Relaxed structures: In0.25Ga0.75As0.0625P0.9375/In0.25Al0.75As on In0.125Al0.875As(001)

Each layer is strained to the substrate's lattice, and an alloy is one quasirandom cell.

Bulk In0.25Ga0.75As0.0625P0.9375, strained in its (001) plane (1 As, 12 Ga, 4 In and 15 P atoms), relaxed in r2SCAN+rVV10:
32
Lattice="8.0865 0 0 0 8.0865 0 0 0 10.8167" pbc="T T T"
Ga 4.057 4.055 0.708
In 8.071 4.063 0.696
In 0.031 8.067 0.661
Ga 4.026 8.07 0.682
P 2.118 0.001 2.112
P 2.128 4.043 2.084
P 5.958 4.054 2.109
As 5.983 8.077 2.14
Ga 2.074 2.043 3.408
Ga 6.018 2.085 3.45
Ga 2.077 6.045 3.402
Ga 6.022 6.004 3.441
P -0.001 5.965 4.639
P 0.009 2.123 4.667
P 4.037 2.029 4.796
P 4.054 6.058 4.767
Ga 4.047 4.061 6.073
Ga 8.077 4.063 6.057
Ga 4.057 8.068 6.071
In 8.065 8.072 6.061
P 2.031 4.138 7.331
P 6.045 4.045 7.408
P 2.127 7.989 7.411
P 5.952 0.002 7.49
Ga 2.072 6.039 8.745
In 2.07 2.045 8.752
Ga 6.004 2.038 8.765
Ga 6.015 6.051 8.759
P 7.986 2.03 10.035
P 0.008 6.056 9.955
P 4.128 2.037 10.236
P 4.037 6.043 10.155

Bulk In0.25Al0.75As, strained in its (001) plane (12 Al, 16 As and 4 In atoms), relaxed in r2SCAN+rVV10:
32
Lattice="8.0865 0 0 0 8.0865 0 0 0 11.628" pbc="T T T"
Al 4.09 4.06 0.702
Al 8.037 4.064 0.7
Al 4.098 8.068 0.703
In 8.031 8.065 0.701
As 2.018 4.044 2.001
As 2.119 0 2.09
As 6.064 4.056 2.203
As 5.965 8.079 2.293
In 2.034 2.045 3.662
Al 6.05 2.04 3.665
In 2.035 6.042 3.662
Al 6.051 6.05 3.658
As 4.139 2.031 5.196
As 7.99 2.023 5.175
As 4.153 6.055 5.175
As 7.979 6.064 5.153
Al 4.083 4.055 6.566
Al 8.039 4.056 6.564
Al 4.087 8.073 6.57
Al 8.043 8.074 6.566
As 2.028 4.139 7.886
As 2.022 7.991 7.909
As 6.065 0 8.039
As 6.05 4.042 8.016
In 2.045 2.034 9.424
Al 6.047 2.035 9.426
Al 2.042 6.051 9.416
Al 6.051 6.051 9.425
As 8.08 5.966 10.786
As 7.98 2.119 10.876
As 4.059 6.064 10.875
As 4.157 2.019 10.965

A superlattice of the two layers (17 Al, 26 As, 18 Ga, 13 In and 22 P atoms), relaxed in r2SCAN:
96
Lattice="8.0865 0 0 0 8.0865 0 0 0 33.6752" pbc="T T T"
In 0.033 0.011 0.693
Ga 4.033 0.009 0.735
In 8.07 4.034 0.738
Ga 4.068 4.036 0.764
P 2.117 0.007 2.148
P 2.128 4.037 2.121
As 5.993 0.014 2.186
P 5.966 4.03 2.163
Ga 2.078 6.046 3.436
Ga 2.077 2.043 3.453
Ga 6.023 2.084 3.516
Ga 6.027 6.005 3.465
P 0.017 2.123 4.717
P 0.001 5.967 4.67
P 4.036 2.028 4.841
P 4.059 6.059 4.794
Ga 4.05 4.065 6.108
Ga 8.082 4.066 6.091
Ga 4.058 8.065 6.107
In 8.067 8.069 6.098
P 6.048 4.046 7.44
P 2.033 4.14 7.363
P 2.128 7.987 7.443
P 5.954 0.001 7.521
In 2.07 2.045 8.781
Ga 6.007 2.038 8.797
Ga 2.072 6.04 8.771
Ga 6.017 6.05 8.787
P 0.011 6.057 9.98
P 7.989 2.029 10.07
P 4.036 6.043 10.174
P 4.128 2.036 10.262
Ga 4.055 4.06 11.54
In 8.077 4.069 11.538
In 0.035 8.061 11.508
Ga 4.025 8.064 11.517
P 2.134 4.047 12.926
P 5.956 4.067 12.935
P 2.126 8.081 12.954
As 5.979 8.063 12.969
Ga 2.084 2.04 14.24
Ga 6.015 2.085 14.244
Ga 2.086 6.045 14.254
Ga 6.015 6.001 14.29
P 8.08 2.124 15.457
P 0 5.962 15.484
P 4.062 2.032 15.626
P 4.056 6.053 15.653
Al 4.081 0.007 16.919
In 8.042 0.008 16.87
Al 4.066 4.035 16.941
Al 8.064 4.034 16.869
As 2.003 4.035 18.223
As 2.105 0.006 18.294
As 6.082 4.031 18.371
As 5.977 0.012 18.463
Al 6.057 6.046 19.805
In 2.025 2.04 19.868
Al 6.056 2.041 19.851
In 2.026 6.046 19.853
As 4.163 6.054 21.334
As 7.965 6.065 21.323
As 4.144 2.03 21.376
As 7.982 2.021 21.364
Al 4.085 4.059 22.732
Al 8.035 4.06 22.732
Al 4.089 8.068 22.735
Al 8.037 8.069 22.734
As 2.024 4.141 24.045
As 2.018 7.989 24.066
As 6.066 -0.001 24.198
As 6.051 4.044 24.178
In 2.032 2.033 25.581
Al 6.052 2.034 25.576
Al 2.03 6.051 25.569
Al 6.054 6.053 25.575
As 8.072 5.971 26.947
As 7.969 2.115 27.044
As 4.057 6.067 26.997
As 4.158 2.018 27.095
Al 4.091 4.065 28.436
Al 4.092 8.063 28.446
Al 8.018 4.069 28.485
In 8.015 8.06 28.506
As 2.034 4.051 29.727
As 2.137 8.082 29.845
As 6.024 4.069 29.974
As 5.919 8.068 30.071
Al 6 2.043 31.414
In 2.09 2.062 31.384
In 2.093 6.028 31.401
Al 6.001 6.048 31.456
As 8.003 2.037 32.774
As 8.01 6.052 32.802
As 4.128 2.043 33.007
As 4.125 6.047 33.033
